Relaxed structures: In0.6875Al0.1875Ga0.125As/In0.5625Al0.4375As on InP(001)

Each layer is strained to the substrate's lattice, and an alloy is one quasirandom cell.

A superlattice of the two layers (Al15As48Ga3In30), relaxed in r2SCAN:
96
Lattice="8.3226 0 0 0 8.3226 0 0 0 35.7648" pbc="T T T"
Al 0.001 4.163 0.718
In 4.155 4.169 0.734
In 0.005 8.321 0.739
In 4.154 8.32 0.79
As 1.978 4.069 2.2
As 6.345 4.197 2.156
As 6.253 8.289 2.324
As 2.067 0.1 2.366
Ga 2.061 2.143 3.753
In 6.26 2.138 3.755
In 2.061 6.19 3.756
In 6.263 6.18 3.85
As 0.098 2.188 5.241
As 4.063 2.185 5.213
As 0.038 6.144 5.392
As 4.125 6.137 5.357
Ga 4.115 4.117 6.747
In 0.041 0.047 6.759
In 4.113 0.04 6.764
Al 0.036 4.122 6.754
As 6.244 4.133 8.055
As 2.07 4.053 8.179
As 6.251 -0.001 8.266
As 2.064 0.099 8.39
Al 2.062 2.136 9.74
In 6.269 2.133 9.744
In 2.061 6.177 9.742
In 6.272 6.165 9.742
As 4.059 2.117 11.141
As 0.11 2.199 11.25
As 4.156 6.223 11.272
As 0.02 6.128 11.38
In 4.114 0.054 12.739
In 0.045 0.044 12.782
Al 0.043 4.118 12.793
In 4.119 4.121 12.8
As 6.343 4.118 14.178
As 6.218 0.032 14.263
As 1.981 4.062 14.329
As 2.104 0.106 14.413
In 6.236 6.21 15.74
Ga 2.081 2.11 15.846
In 6.235 2.104 15.837
In 2.087 6.22 15.833
As 0.093 2.064 17.287
As 4.065 2.185 17.342
As 8.288 6.26 17.326
As 4.195 6.136 17.379
In 4.162 0.002 18.841
Al 4.158 4.16 18.824
In 8.313 4.157 18.838
In 8.315 0.005 18.896
As 6.136 4.137 20.318
As 2.178 4.254 20.272
As 2.092 8.233 20.437
As 6.224 0.02 20.48
Al 6.221 6.19 21.731
In 2.098 2.135 21.821
Al 6.221 2.131 21.777
Al 2.097 6.188 21.772
As 4.171 6.135 23.124
As 8.308 6.125 23.095
As 8.2 2.187 23.233
As 4.284 2.179 23.266
Al 4.197 4.199 24.645
Al 8.284 4.198 24.638
In 4.201 8.277 24.646
In 8.276 8.279 24.643
As 2.083 4.171 25.937
As 2.087 0.006 26.149
As 6.238 4.282 26.059
As 6.227 8.221 26.274
In 6.221 2.149 27.627
In 2.111 2.152 27.626
In 2.109 6.185 27.625
Al 6.223 6.188 27.623
As 8.215 6.207 29.025
As 4.279 6.124 29.133
As 0.003 2.103 29.154
As 4.169 2.194 29.26
In 8.279 8.273 30.62
Al 4.204 4.202 30.674
In 8.282 4.201 30.682
In 4.208 8.281 30.661
As 2.182 4.289 32.072
As 6.142 4.177 32.216
As 2.061 8.202 32.154
As 6.268 8.313 32.298
In 2.079 2.107 33.534
Al 6.246 2.106 33.587
Al 2.083 6.219 33.58
Al 6.246 6.222 33.628
As 4.142 6.261 34.934
As 4.253 2.066 34.98
As 8.235 2.185 35.03
As 0.026 6.138 34.989
